Relaxed structures from a DFT study of the gas-phase oxidative addition Rh(EtCp) + H2 → RhH2(EtCp)

They can include metastable forms and fragments. Learned potentials proposed many of the starting structures.

A free molecule (7 C, 9 H and 1 Rh atoms, triplet), relaxed in ωB97X-D3(BJ):
17
pbc="F F F"
Rh 1.848 -0.57 -0.605
C -1.694 -0.412 -1.636
H -1.921 -1.369 -1.141
H -2.59 -0.107 -2.2
H -0.88 -0.596 -2.357
C -1.285 0.658 -0.624
H -1.092 1.609 -1.146
H -2.129 0.852 0.063
C -0.068 0.302 0.188
C 0.183 -0.944 0.855
H -0.469 -1.818 0.844
C 1.406 -0.825 1.591
H 1.847 -1.592 2.228
C 1.919 0.493 1.384
H 2.82 0.909 1.834
C 1.011 1.186 0.52
H 1.094 2.225 0.201

A free molecule (7 C, 9 H and 1 Rh atoms, singlet), relaxed in ωB97X-D3(BJ):
17
pbc="F F F"
Rh -0.795 -1.845 -0.008
C 1.634 0.327 -1.714
H 2.087 0.932 -2.516
H 2.425 0.09 -0.986
H 1.29 -0.624 -2.152
C 0.47 1.067 -1.053
H 0.829 2.032 -0.654
H -0.292 1.314 -1.811
C -0.192 0.298 0.06
C -1.605 0.215 0.3
H -2.377 0.68 -0.314
C -1.816 -0.528 1.505
H -2.78 -0.738 1.968
C -0.535 -0.902 2.021
H -0.352 -1.449 2.946
C 0.465 -0.392 1.134
H 1.543 -0.476 1.275

A free molecule (7 C, 11 H and 1 Rh atoms, singlet), relaxed in ωB97X-D3(BJ):
19
pbc="F F F"
Rh 0.277 -1.127 -1.273
C -0.694 -0.576 2.234
H -0.521 -0.621 3.321
H -0.642 -1.596 1.828
H -1.718 -0.2 2.078
C 0.342 0.322 1.563
H 0.288 1.34 1.99
H 1.357 -0.05 1.774
C 0.192 0.445 0.071
C 1.263 0.816 -0.846
H 2.316 0.899 -0.583
C 0.702 0.962 -2.12
H 1.246 1.173 -3.041
C -0.736 0.791 -2.014
H -1.442 0.855 -2.842
C -1.058 0.539 -0.675
H -2.055 0.378 -0.269
H -0.474 -2.284 -0.548
H 1.355 -2.065 -0.648
